Relaxed structures from a DFT study of As on In's site in InP (F-43m)

They can include metastable forms and reference structures, such as a clean host or a free molecule. Learned potentials proposed many of the starting structures, and made any amorphous part.

A periodic cell (1 As, 127 In and 128 P atoms, charge +1, net moment 1 μB), relaxed in DD-r2SCAN (10.3% exact exchange):
256
Lattice="-11.784 11.784 11.784 11.784 -11.784 11.784 11.784 11.784 -11.784" pbc="T T T"
In 8.855 11.784 -8.838
P 13.258 7.364 -7.364
P 10.316 10.31 -7.364
P 7.376 13.257 -7.365
In 11.782 5.895 -5.894
In 17.674 5.889 -5.89
In 8.837 8.842 -5.896
In 14.73 8.833 -5.887
P 7.361 4.423 -4.422
P 13.257 4.42 -4.421
P 19.145 4.416 -4.415
P 10.306 7.368 -4.422
P 16.202 7.358 -4.412
P 7.346 10.313 -4.437
P 4.418 13.257 -4.407
In 8.83 11.786 -2.954
In 5.89 2.948 -2.949
In 8.834 5.896 -2.95
In 14.728 5.884 -2.938
In 5.887 8.842 -2.946
In 11.781 8.84 -2.949
In 2.945 11.784 -2.929
In 5.899 14.738 -2.936
P 1.474 1.474 -1.474
P 7.363 1.473 -1.474
P 19.13 1.471 -1.455
P 4.418 4.426 -1.48
P 10.308 4.421 -1.475
P 16.2 4.401 -1.455
P 1.473 7.364 -1.471
P 7.361 7.368 -1.477
P 13.257 7.367 -1.474
P 4.419 10.31 -1.467
P 10.303 10.311 -1.48
P 1.471 13.258 -1.467
P 7.366 13.257 -1.471
P 4.418 16.204 -1.471
In 5.886 0.002 -0.001
In 11.785 0.032 0.002
In 14.697 2.944 0.002
In 20.621 2.942 0.004
In 2.946 2.951 -0.004
In 8.827 2.954 -0.007
In -0.003 5.889 0.002
In 5.89 5.895 -0.002
In 11.776 5.902 -0.007
In 17.671 5.892 0.004
In 2.944 8.837 0.005
In 8.835 8.84 -0.002
In -0.002 11.782 0.005
In 5.893 11.786 0.005
In 11.779 11.784 -0.004
In 2.947 14.731 0.005
In 0.001 17.673 -0.002
In 2.945 20.617 -0.004
P 7.359 -1.474 1.472
P 19.161 -1.473 1.474
P 13.304 -1.425 1.521
P 16.154 1.425 1.521
P -1.468 1.474 1.472
P 4.416 1.475 1.471
P 10.298 1.473 1.473
P 1.474 4.42 1.472
P 7.363 4.42 1.473
P 13.257 4.431 1.474
P 19.13 4.401 1.475
P 4.419 7.364 1.474
P 10.309 7.367 1.473
P 1.47 10.309 1.476
P 7.365 10.31 1.474
P -1.474 13.258 1.474
P 4.421 13.259 1.476
P 10.31 13.256 1.472
P 1.472 16.204 1.474
P -1.472 19.148 1.473
P 4.417 19.148 1.472
In 5.886 -2.947 2.948
In 2.945 0 2.946
In 8.82 0 2.946
As 14.729 0 2.946
In 0.005 2.947 2.948
In 5.886 2.947 2.945
In 11.785 2.944 2.914
In 2.945 5.892 2.946
In 8.845 5.884 2.944
In 14.729 5.909 2.946
In -0.005 8.833 2.946
In 5.896 8.833 2.946
In 11.782 8.843 2.945
In -2.947 11.784 2.946
In 2.945 11.784 2.946
In 8.837 11.784 2.946
In -0.005 14.735 2.946
In 5.896 14.735 2.946
In 2.945 17.676 2.946
In 0.005 20.621 2.945
In 11.786 -2.944 2.978
In 17.673 2.944 2.978
P 7.363 -4.42 4.419
P 19.13 -4.401 4.417
P 4.416 -1.475 4.421
P 10.298 -1.473 4.419
P 16.155 -1.425 4.371
P 13.304 1.425 4.371
P 1.475 1.475 4.421
P 7.359 1.474 4.42
P -1.472 4.42 4.419
P 4.417 4.42 4.42
P 10.328 4.401 4.417
P 16.202 4.431 4.419
P -4.418 7.367 4.419
P 1.472 7.364 4.418
P 7.372 7.358 4.419
P 13.255 7.371 4.42
P -1.474 10.31 4.418
P 4.421 10.309 4.417
P 10.31 10.312 4.42
P -4.419 13.256 4.42
P 1.47 13.259 4.417
P 7.365 13.258 4.418
P -1.481 16.21 4.419
P 4.419 16.204 4.418
In 8.827 -2.954 5.9
In 14.697 -2.944 5.89
In 0.005 0.002 5.893
In 5.886 -0.002 5.893
In 11.786 -0.032 5.89
In 17.673 0.032 5.89
In 8.837 2.942 5.888
In 14.762 2.944 5.89
In -2.937 2.954 5.9
In 2.945 2.951 5.897
In -5.885 5.902 5.9
In 0.001 5.895 5.894
In 5.893 5.889 5.89
In 11.787 5.892 5.888
In -2.944 8.84 5.894
In 2.947 8.837 5.887
In 8.84 8.836 5.89
In -5.888 11.784 5.897
In -0.002 11.786 5.887
In 5.893 11.783 5.887
In 11.779 11.784 5.897
In -2.949 14.732 5.89
In 2.944 14.731 5.887
In 8.835 14.728 5.894
P 16.2 -4.401 7.347
P 10.329 1.471 7.347
P 13.258 4.401 7.347
P 13.257 -7.367 7.366
P 10.308 -4.421 7.367
P 1.474 -1.474 7.366
P 7.363 -1.473 7.366
P 13.257 -1.473 7.377
P -1.472 1.473 7.366
P 4.417 1.474 7.366
P -4.417 4.421 7.367
P 1.473 4.426 7.372
P 7.368 4.416 7.362
P -7.366 7.367 7.366
P -1.471 7.368 7.369
P 4.418 7.364 7.363
P 10.313 7.361 7.362
P -4.412 10.311 7.372
P 1.471 10.31 7.36
P 7.366 10.311 7.363
P -7.365 13.256 7.366
P -1.475 13.257 7.363
P 4.419 13.258 7.36
P 10.303 13.257 7.372
In 11.781 -8.84 8.841
In 8.834 -5.896 8.842
In 14.728 -5.884 8.83
In 11.776 -2.953 8.848
In 5.89 -2.948 8.841
In 2.945 0 8.838
In 8.845 -0.002 8.83
In 0.001 2.948 8.841
In 5.893 2.944 8.835
In 11.787 2.942 8.838
In -2.943 5.896 8.842
In 2.947 5.9 8.846
In 8.841 5.888 8.834
In 14.731 5.884 8.83
In -5.891 8.84 8.841
In 0.003 8.842 8.838
In 5.899 8.83 8.828
In 11.785 8.836 8.835
In -8.839 11.784 8.838
In -2.939 11.786 8.846
In 2.945 11.784 8.821
In 8.829 11.782 8.846
In -0.008 14.738 8.828
In 5.887 14.726 8.838
P 10.306 -7.368 10.314
P 7.361 -4.423 10.314
P 4.419 -1.472 10.31
P 10.309 -1.473 10.313
P 1.472 1.472 10.31
P 7.372 1.473 10.304
P -1.471 4.423 10.314
P 4.418 4.417 10.31
P 10.313 4.416 10.307
P -4.416 7.368 10.314
P 1.474 7.383 10.329
P 7.367 7.363 10.309
P 13.257 7.358 10.304
P -7.367 10.31 10.31
P -1.456 10.313 10.329
P 4.418 10.311 10.299
P 10.312 10.311 10.31
P 1.473 13.257 10.299
In 2.944 -2.941 11.783
In 8.835 -2.948 11.786
In 5.896 0 11.779
In -2.944 2.948 11.786
In 2.947 2.941 11.783
In 8.84 2.944 11.782
In -5.891 5.895 11.786
In 0.003 5.892 11.788
In 5.899 5.882 11.777
In -2.947 8.842 11.788
In 2.978 8.84 11.786
In 8.847 8.831 11.777
In -11.779 11.783 11.783
In 5.889 11.752 11.786
P 4.419 -4.413 13.256
P 10.303 -4.426 13.257
P 1.47 -1.47 13.255
P 7.365 -1.472 13.256
P 4.421 1.471 13.255
P -4.412 4.426 13.257
P 1.471 4.414 13.256
P 7.366 4.417 13.257
P -1.456 7.383 13.259
P 4.418 7.353 13.258
P -10.309 10.309 13.255
In 8.829 -5.9 14.732
In 5.893 -2.941 14.732
In 2.945 0 14.73
In -0.002 2.941 14.732
In 5.893 2.941 14.729
In -2.939 5.9 14.732
In 2.945 5.875 14.73
In 8.83 5.9 14.728
In 5.889 8.84 14.698
P 4.421 -1.47 16.205
P 1.47 1.471 16.205
P -1.475 4.417 16.203
P 4.419 4.414 16.204
P 1.473 7.353 16.203
In 2.947 -2.941 17.677
In 2.944 2.941 17.677
In -0.008 5.882 17.684
In 5.887 5.892 17.672
P 1.472 -1.472 19.15

A periodic cell (1 As, 127 In and 128 P atoms), relaxed in DD-r2SCAN (10.3% exact exchange):
256
Lattice="-11.784 11.784 11.784 11.784 -11.784 11.784 11.784 11.784 -11.784" pbc="T T T"
P 10.309 13.256 -10.31
In 11.784 8.839 -8.834
P 7.365 7.365 -7.365
P 13.257 7.364 -7.366
P 10.309 10.312 -7.366
P 7.364 13.258 -7.364
In 5.892 5.892 -5.892
In 11.783 5.891 -5.891
In 8.837 8.838 -5.891
In 14.726 8.839 -5.892
In 5.891 11.784 -5.891
In 11.784 11.781 -5.893
P 7.364 4.419 -4.418
P 13.256 4.419 -4.419
P 4.418 7.366 -4.42
P 10.311 7.365 -4.419
P 7.365 10.311 -4.419
P 4.418 13.257 -4.419
In 5.891 2.946 -2.944
In 11.783 2.946 -2.946
In 17.675 2.946 -2.946
In 2.946 5.893 -2.946
In 8.837 5.892 -2.946
In 14.73 5.891 -2.945
In 5.892 8.838 -2.946
In 11.783 8.838 -2.945
In 2.945 11.784 -2.946
In 8.837 11.785 -2.945
In 5.892 14.73 -2.946
In 2.945 17.675 -2.946
P 1.473 1.472 -1.474
P 7.364 1.472 -1.472
P 13.256 1.473 -1.473
P 19.149 1.473 -1.473
P 4.418 4.418 -1.472
P 10.31 4.419 -1.472
P 16.202 4.418 -1.472
P 1.473 7.365 -1.473
P 7.364 7.365 -1.472
P 13.256 7.365 -1.473
P 4.419 10.311 -1.473
P 10.31 10.311 -1.473
P 1.472 13.257 -1.473
P 7.364 13.257 -1.472
P 4.418 16.203 -1.473
P 1.473 19.149 -1.472
In 0 0.003 0.001
In 5.891 -0.003 0.001
In 11.784 0 0
In 17.675 0 0
In 2.942 2.945 0.001
In 8.836 2.946 0
In 14.729 2.945 0.001
In -0.001 5.893 0
In 5.891 5.89 0
In 11.783 5.892 0
In 2.945 8.838 0
In 8.838 8.838 0
In 0 11.784 0.001
In 5.891 11.784 0.001
In 2.945 14.73 0
In 0 17.678 0
P 1.476 -1.469 1.477
P 7.366 -1.472 1.474
P 13.256 -1.473 1.474
P 19.148 -1.474 1.473
P 4.415 1.469 1.477
P 10.311 1.474 1.473
P 16.203 1.473 1.474
P 1.473 4.42 1.474
P 7.364 4.418 1.474
P 13.256 4.419 1.473
P -1.474 7.365 1.473
P 4.419 7.365 1.473
P 10.311 7.366 1.473
P 1.473 10.311 1.474
P 7.365 10.311 1.473
P -1.474 13.257 1.473
P 4.418 13.257 1.474
P 1.472 16.203 1.473
P -1.473 19.15 1.474
P 4.418 19.148 1.474
In 5.891 -2.945 2.943
In 11.784 -2.946 2.946
In 17.675 -2.946 2.946
As 2.945 0 2.946
In 8.84 0 2.946
In 14.729 0 2.946
In 20.619 0 2.946
In 0 2.945 2.943
In 5.891 2.945 2.95
In 11.784 2.946 2.946
In 17.675 2.946 2.946
In -2.947 5.893 2.947
In 2.945 5.895 2.946
In 8.838 5.893 2.946
In 14.729 5.892 2.946
In -0.001 8.838 2.946
In 5.892 8.838 2.946
In 11.784 8.839 2.946
In -2.947 11.784 2.946
In 2.945 11.784 2.946
In 8.837 11.784 2.946
In -0.001 14.73 2.946
In 5.892 14.73 2.946
In -2.947 17.676 2.946
In 2.945 17.673 2.946
P 7.364 -4.419 4.419
P 13.256 -4.419 4.419
P 4.415 -1.47 4.416
P 10.311 -1.474 4.42
P 16.203 -1.473 4.419
P 1.476 1.47 4.416
P 7.366 1.472 4.418
P 13.256 1.473 4.419
P -1.473 4.419 4.418
P 4.418 4.42 4.418
P 10.31 4.419 4.419
P 16.202 4.419 4.419
P -4.42 7.366 4.419
P 1.472 7.365 4.42
P 7.365 7.365 4.419
P 13.256 7.365 4.419
P -1.474 10.311 4.419
P 4.418 10.311 4.419
P 10.31 10.311 4.419
P -4.419 13.257 4.419
P 1.473 13.257 4.419
P 7.365 13.257 4.419
P -1.474 16.203 4.419
P 4.419 16.203 4.42
In 5.891 -5.891 5.892
In 11.783 -5.892 5.892
In 8.836 -2.946 5.892
In 14.729 -2.945 5.892
In 5.891 0.003 5.892
In 11.784 0 5.893
In -2.945 2.946 5.892
In 2.949 2.945 5.891
In 8.838 2.946 5.893
In 14.729 2.945 5.892
In -5.892 5.892 5.892
In -0.001 5.891 5.892
In 5.892 5.893 5.893
In 11.783 5.892 5.892
In -2.947 8.838 5.892
In 2.945 8.838 5.893
In 8.837 8.838 5.892
In -5.892 11.784 5.892
In 0 11.784 5.892
In 5.891 11.784 5.892
In -2.947 14.73 5.892
In 2.945 14.73 5.893
P 7.364 -7.365 7.365
P 13.257 -7.365 7.365
P 4.418 -4.419 7.365
P 10.31 -4.419 7.365
P 1.473 -1.472 7.366
P 7.364 -1.472 7.365
P 13.256 -1.473 7.365
P -1.473 1.472 7.365
P 4.418 1.472 7.366
P 10.31 1.473 7.365
P -4.419 4.419 7.365
P 1.473 4.419 7.365
P 7.364 4.419 7.365
P 13.256 4.418 7.365
P -7.366 7.365 7.365
P -1.473 7.365 7.365
P 4.418 7.365 7.365
P 10.311 7.365 7.366
P -4.42 10.311 7.365
P 1.472 10.311 7.365
P 7.364 10.311 7.364
P -7.365 13.258 7.365
P -1.473 13.257 7.364
P 4.418 13.257 7.365
In 11.783 -8.838 8.838
In 8.837 -5.892 8.838
In 5.891 -2.946 8.837
In 11.783 -2.946 8.838
In 2.945 0 8.841
In 8.838 -0.001 8.839
In 0 2.946 8.837
In 5.892 2.946 8.839
In 11.783 2.946 8.838
In -2.946 5.892 8.838
In 2.945 5.893 8.839
In 8.838 5.892 8.839
In -5.892 8.838 8.838
In -0.001 8.838 8.838
In 5.892 8.838 8.838
In 11.784 8.838 8.84
In -2.946 11.785 8.838
In 2.945 11.784 8.838
In 8.837 11.783 8.838
P 10.311 -7.365 10.311
P 7.364 -4.419 10.311
P 4.419 -1.474 10.312
P 10.311 -1.473 10.312
P 1.472 1.474 10.312
P 7.364 1.473 10.311
P -1.473 4.419 10.311
P 4.418 4.419 10.311
P 10.311 4.419 10.312
P -4.42 7.365 10.311
P 1.472 7.366 10.312
P 7.365 7.365 10.312
P -7.366 10.312 10.31
P -1.474 10.311 10.311
P 4.418 10.311 10.311
P 10.311 10.312 10.312
In 8.837 -8.838 11.784
In 5.891 -5.892 11.784
In 2.945 -2.946 11.784
In 8.837 -2.946 11.784
In -0.001 0 11.784
In 5.892 0 11.784
In -2.947 2.946 11.784
In 2.945 2.946 11.784
In 8.837 2.946 11.784
In -5.892 5.891 11.784
In -0.001 5.892 11.784
In 5.892 5.892 11.784
In -8.835 8.839 11.785
In -2.946 8.838 11.784
In 2.945 8.839 11.785
In 8.839 8.838 11.784
P 7.365 -7.365 13.257
P 4.418 -4.419 13.257
P 1.473 -1.473 13.257
P 7.365 -1.473 13.257
P -1.474 1.473 13.257
P 4.418 1.473 13.257
P -4.419 4.419 13.257
P 1.472 4.419 13.257
P 7.364 4.418 13.257
P -1.474 7.365 13.257
P 4.418 7.365 13.257
In 5.891 -2.945 14.73
In 2.945 0 14.73
In 0 2.945 14.73
In 5.891 2.945 14.73
In -2.946 5.891 14.731
In 2.945 5.892 14.73
P 4.418 -1.473 16.203
P 1.473 1.473 16.204
P -1.473 4.418 16.203
P 4.418 4.419 16.203
In 2.945 -2.946 17.676
In -0.001 0 17.676
In -2.947 2.946 17.676
In 2.945 2.946 17.676
P 1.472 -1.474 19.149
P -1.474 1.473 19.149
In 2.945 0 20.619

The perfect supercell (128 In and 128 P atoms), relaxed in r2SCAN:
256
Lattice="-11.8135 11.8135 11.8135 11.8135 -11.8135 11.8135 11.8135 11.8135 -11.8135" pbc="T T T"
In 11.813 8.86 -8.86
In 8.86 11.814 -8.86
P 7.383 7.384 -7.383
P 13.29 7.383 -7.383
P 10.336 10.337 -7.383
P 7.383 13.29 -7.383
In 5.906 5.907 -5.907
In 11.813 5.907 -5.907
In 8.86 8.86 -5.906
In 5.906 11.814 -5.906
P 7.383 4.43 -4.43
P 13.29 4.43 -4.43
P 4.43 7.384 -4.43
P 10.336 7.383 -4.43
P 7.383 10.337 -4.43
P 4.43 13.29 -4.43
In 5.906 2.953 -2.953
In 11.813 2.953 -2.953
In 17.72 2.953 -2.953
In 2.953 5.907 -2.953
In 8.86 5.907 -2.953
In 14.766 5.907 -2.953
In 5.906 8.86 -2.953
In 11.813 8.86 -2.953
In 2.953 11.814 -2.953
In 8.86 11.814 -2.953
In 5.906 14.767 -2.953
In 2.953 17.72 -2.953
P 1.476 1.477 -1.477
P 7.383 1.476 -1.477
P 13.29 1.477 -1.477
P 19.196 1.477 -1.477
P 4.43 4.43 -1.477
P 10.336 4.43 -1.477
P 16.243 4.43 -1.477
P 1.476 7.383 -1.477
P 7.383 7.383 -1.477
P 13.29 7.383 -1.477
P 4.43 10.337 -1.476
P 10.336 10.337 -1.477
P 1.476 13.29 -1.476
P 7.383 13.29 -1.476
P 4.43 16.244 -1.476
P 1.476 19.197 -1.476
In 0 0 0
In 5.906 0 0
In 11.813 0 0
In 17.72 0 0
In 2.953 2.953 0
In 8.86 2.953 0
In 14.766 2.953 0
In -0.001 5.907 0
In 5.906 5.907 0
In 11.813 5.907 0
In 2.953 8.86 0
In 8.86 8.86 0
In -0.001 11.813 0
In 5.906 11.814 0
In 2.953 14.767 0
In 0 17.72 0
P 1.476 -1.477 1.477
P 7.383 -1.477 1.477
P 13.29 -1.477 1.477
P 19.197 -1.477 1.477
P -1.477 1.477 1.477
P 4.429 1.477 1.477
P 10.336 1.477 1.477
P 16.243 1.477 1.477
P 1.476 4.43 1.477
P 7.383 4.43 1.477
P 13.29 4.43 1.477
P -1.477 7.383 1.477
P 4.43 7.383 1.477
P 10.336 7.383 1.477
P 1.476 10.337 1.477
P 7.383 10.337 1.477
P -1.477 13.29 1.477
P 4.43 13.29 1.477
P 1.476 16.244 1.477
P -1.477 19.197 1.477
In 5.906 -2.953 2.954
In 11.813 -2.953 2.954
In 17.72 -2.953 2.954
In 2.953 0 2.954
In 8.859 0 2.954
In 14.766 0 2.954
In -0.001 2.953 2.954
In 5.906 2.953 2.954
In 11.813 2.953 2.953
In 17.72 2.953 2.954
In -2.954 5.907 2.953
In 2.953 5.907 2.954
In 8.86 5.907 2.954
In 14.766 5.907 2.953
In 0 8.86 2.953
In 5.906 8.86 2.953
In 11.813 8.86 2.953
In -2.954 11.813 2.954
In 2.953 11.813 2.954
In 8.86 11.813 2.954
In -0.001 14.767 2.954
In 5.906 14.767 2.954
In -2.954 17.72 2.954
In 2.953 17.72 2.954
P 7.383 -4.43 4.431
P 13.29 -4.43 4.43
P 4.429 -1.477 4.43
P 10.336 -1.477 4.431
P 16.243 -1.477 4.43
P 1.476 1.477 4.43
P 7.383 1.477 4.43
P 13.29 1.477 4.43
P -1.477 4.43 4.43
P 4.43 4.43 4.43
P 10.336 4.43 4.43
P 16.243 4.43 4.43
P -4.431 7.383 4.43
P 1.476 7.383 4.43
P 7.383 7.383 4.43
P 13.29 7.383 4.43
P -1.477 10.337 4.43
P 4.43 10.337 4.43
P 10.336 10.337 4.43
P -4.431 13.29 4.43
P 1.476 13.29 4.43
P 7.383 13.29 4.43
P -1.477 16.244 4.43
P 4.429 16.244 4.43
In 5.906 -5.907 5.907
In 11.813 -5.907 5.907
In 2.953 -2.953 5.907
In 8.859 -2.953 5.907
In 14.766 -2.953 5.907
In 0 0 5.907
In 5.906 0 5.907
In 11.813 0 5.907
In -2.954 2.954 5.907
In 2.953 2.954 5.907
In 8.86 2.953 5.907
In 14.766 2.953 5.907
In -5.907 5.907 5.907
In -0.001 5.907 5.907
In 5.906 5.907 5.907
In 11.813 5.907 5.907
In -2.954 8.86 5.907
In 2.953 8.86 5.907
In 8.86 8.86 5.907
In -5.907 11.813 5.907
In -0.001 11.813 5.907
In 5.906 11.813 5.907
In -2.954 14.767 5.907
In 2.953 14.767 5.907
P 7.383 -7.384 7.384
P 13.29 -7.383 7.384
P 4.429 -4.43 7.384
P 10.336 -4.43 7.384
P 1.476 -1.477 7.384
P 7.383 -1.477 7.384
P 13.29 -1.477 7.384
P -1.477 1.477 7.384
P 4.429 1.477 7.384
P 10.336 1.477 7.384
P -4.431 4.43 7.384
P 1.476 4.43 7.384
P 7.383 4.43 7.384
P 13.29 4.43 7.384
P -7.384 7.383 7.384
P -1.477 7.383 7.384
P 4.43 7.384 7.384
P 10.336 7.383 7.384
P -4.431 10.337 7.383
P 1.476 10.337 7.384
P 7.383 10.337 7.384
P -7.384 13.29 7.383
P -1.477 13.29 7.384
P 4.43 13.29 7.384
In 11.813 -8.86 8.86
In 8.86 -5.907 8.86
In 5.906 -2.953 8.86
In 11.813 -2.953 8.86
In 2.953 0 8.861
In 8.859 0 8.861
In -0.001 2.954 8.86
In 5.906 2.954 8.861
In 11.813 2.953 8.861
In -2.954 5.907 8.86
In 2.953 5.907 8.861
In 8.86 5.907 8.861
In -5.907 8.86 8.86
In -0.001 8.86 8.86
In 5.906 8.86 8.86
In 11.813 8.86 8.86
In -8.861 11.813 8.86
In -2.954 11.813 8.86
In 2.953 11.813 8.86
In 8.86 11.813 8.86
P 10.336 -7.383 10.337
P 7.383 -4.43 10.337
P 4.429 -1.477 10.337
P 10.336 -1.477 10.337
P 1.476 1.477 10.337
P 7.383 1.477 10.337
P -1.477 4.43 10.337
P 4.429 4.43 10.337
P 10.336 4.43 10.337
P -4.431 7.384 10.337
P 1.476 7.384 10.337
P 7.383 7.384 10.337
P -7.384 10.337 10.337
P -1.477 10.337 10.337
P 4.43 10.337 10.337
P 10.336 10.337 10.337
In 8.86 -8.86 11.814
In 5.906 -5.907 11.813
In 2.953 -2.954 11.814
In 8.859 -2.953 11.814
In -0.001 0 11.814
In 5.906 0 11.814
In -2.954 2.954 11.814
In 2.953 2.954 11.814
In 8.86 2.953 11.814
In -5.907 5.907 11.814
In -0.001 5.907 11.814
In 5.906 5.907 11.814
In -8.861 8.86 11.814
In -2.954 8.86 11.814
In 2.953 8.86 11.814
In 8.86 8.86 11.814
P 7.383 -7.384 13.29
P 4.429 -4.43 13.29
P 1.476 -1.477 13.29
P 7.383 -1.477 13.29
P -1.477 1.477 13.29
P 4.429 1.477 13.29
P -4.431 4.43 13.291
P 1.476 4.43 13.291
P 7.383 4.43 13.291
P -7.384 7.383 13.291
P -1.477 7.384 13.291
P 4.43 7.384 13.291
In 5.906 -2.954 14.767
In 2.953 0 14.767
In -0.001 2.954 14.767
In 5.906 2.953 14.767
In -2.954 5.907 14.767
In 2.953 5.907 14.767
P 4.429 -1.477 16.244
P 1.476 1.477 16.244
P -1.477 4.43 16.244
P 4.429 4.43 16.244
In 2.953 -2.954 17.72
In -0.001 0 17.72
In -2.954 2.953 17.721
In 2.953 2.953 17.72
P 1.476 -1.477 19.197
P -1.477 1.477 19.197
